Relaxed structures: monolayer ZrSe3 on W(111)

The learned potential PET-MAD placed the sheet on the contact. DFT then relaxed the sheet and the contact's outer planes.

The sheet on a slab of the contact (Se24W45Zr8), relaxed in r2SCAN+rVV10:
77
Lattice="-7.5221 0 0 -3.7611 -10.8965 0 0 0 29.5495" pbc="T T F"
W -10.03 -8.717 7.037
W -6.268 -6.538 7.037
W -2.507 -4.359 7.037
W -6.268 -2.179 7.037
W -2.507 0 7.037
W -5.015 -8.717 7.799
W -8.776 -6.538 7.799
W -5.015 -4.359 7.799
W -1.254 -2.179 7.799
W -5.015 0 7.799
W -7.522 -8.717 8.569
W -3.761 -6.538 8.569
W -7.522 -4.359 8.569
W -3.761 -2.179 8.569
W 0 0 8.569
W -10.03 -8.717 9.598
W -6.268 -6.538 9.598
W -2.507 -4.359 9.598
W -6.268 -2.179 9.598
W -2.507 0 9.598
W -5.015 -8.717 10.507
W -8.776 -6.538 10.507
W -5.015 -4.359 10.507
W -1.254 -2.179 10.507
W -5.015 0 10.507
W -7.522 -8.717 11.48
W -3.761 -6.538 11.48
W -7.522 -4.359 11.48
W -3.761 -2.179 11.48
W 0 0 11.48
W -10.03 -8.717 12.413
W -6.268 -6.538 12.413
W -2.507 -4.359 12.413
W -6.268 -2.179 12.413
W -2.507 0 12.413
W -8.799 -10.88 13.326
W -5.034 -8.725 13.322
W -8.811 -6.544 13.317
W -4.994 -4.388 13.309
W -1.243 -2.149 13.329
W -11.261 -10.884 14.227
W -7.537 -8.638 14.208
W -3.771 -6.617 14.218
W -7.549 -4.36 14.156
W -3.807 -2.194 14.201
Se -5.646 -3.547 15.649
Se -1.88 -3.317 15.597
Se -4.025 -8.764 15.789
Se -7.719 -6.392 15.823
Se -3.797 -1.031 16.507
Se -7.678 -9.215 16.6
Se -3.824 -5.83 16.588
Se -7.472 -0.949 16.553
Zr -9.539 -7.527 17.74
Zr -5.762 -7.495 17.703
Zr -5.664 -2.118 18.018
Zr -1.873 -2.016 18.044
Se -5.811 -4.762 18.831
Se -1.894 -4.711 18.818
Se -9.554 -10.184 18.922
Se -5.679 -10.174 18.912
Se -3.877 -7.473 19.738
Se -7.629 -7.428 19.725
Se -7.535 -1.995 19.989
Se -3.806 -2.002 19.954
Zr -3.844 -4.739 20.783
Zr -7.613 -10.122 20.857
Zr -3.847 -10.136 20.932
Zr -7.61 -4.73 20.882
Se -9.519 -5.952 22.408
Se -5.701 -5.955 22.415
Se -5.698 -3.572 22.448
Se -9.474 -8.924 22.496
Se -5.756 -8.932 22.494
Se -1.996 -3.567 22.453
Se -5.703 -0.412 22.514
Se -1.99 -0.419 22.506

The sheet on a slab of the contact (Se24W50Zr8), relaxed in r2SCAN+rVV10:
82
Lattice="-7.5221 0 0 -3.7611 -10.8965 0 0 0 30.4815" pbc="T T F"
W -7.522 -8.717 7.049
W -3.761 -6.538 7.049
W -7.522 -4.359 7.049
W -3.761 -2.179 7.049
W 0 0 7.049
W -10.03 -8.717 7.804
W -6.268 -6.538 7.804
W -2.507 -4.359 7.804
W -6.268 -2.179 7.804
W -2.507 0 7.804
W -5.015 -8.717 8.545
W -8.776 -6.538 8.545
W -5.015 -4.359 8.545
W -1.254 -2.179 8.545
W -5.015 0 8.545
W -7.522 -8.717 9.607
W -3.761 -6.538 9.607
W -7.522 -4.359 9.607
W -3.761 -2.179 9.607
W 0 0 9.607
W -10.03 -8.717 10.5
W -6.268 -6.538 10.5
W -2.507 -4.359 10.5
W -6.268 -2.179 10.5
W -2.507 0 10.5
W -5.015 -8.717 11.48
W -8.776 -6.538 11.48
W -5.015 -4.359 11.48
W -1.254 -2.179 11.48
W -5.015 0 11.48
W -7.522 -8.717 12.398
W -3.761 -6.538 12.398
W -7.522 -4.359 12.398
W -3.761 -2.179 12.398
W 0 0 12.398
W -10.03 -8.717 13.376
W -6.268 -6.538 13.376
W -2.507 -4.359 13.376
W -6.268 -2.179 13.376
W -2.507 0 13.376
W -8.796 -10.882 14.238
W -8.819 -6.543 14.239
W -4.992 -4.397 14.233
W -5.043 -8.728 14.252
W -1.246 -2.146 14.254
W -3.756 -10.881 15.141
W -7.549 -8.64 15.13
W -3.786 -6.623 15.139
W -7.552 -4.367 15.078
W -3.816 -2.18 15.123
Se -1.893 -3.329 16.521
Se -5.65 -3.521 16.567
Se -4.018 -8.762 16.733
Se -7.722 -6.401 16.752
Se -3.807 -1.026 17.428
Se -7.688 -9.221 17.517
Se -3.852 -5.828 17.502
Se -7.514 -0.951 17.47
Zr -5.777 -7.501 18.628
Zr -9.562 -7.527 18.653
Zr -5.695 -2.107 18.935
Zr -1.894 -2.029 18.973
Se -5.834 -4.756 19.749
Se -1.918 -4.716 19.738
Se -9.573 -10.186 19.842
Se -5.698 -10.177 19.838
Se -7.649 -7.431 20.644
Se -3.892 -7.469 20.66
Se -7.558 -1.995 20.911
Se -3.833 -2.004 20.873
Zr -3.868 -4.738 21.706
Zr -7.632 -10.124 21.781
Zr -7.632 -4.731 21.802
Zr -3.866 -10.136 21.855
Se -9.541 -5.954 23.328
Se -5.725 -5.958 23.332
Se -9.492 -8.924 23.416
Se -5.774 -8.931 23.416
Se -5.722 -3.573 23.369
Se -2.017 -3.566 23.372
Se -5.723 -0.415 23.435
Se -2.008 -0.422 23.428
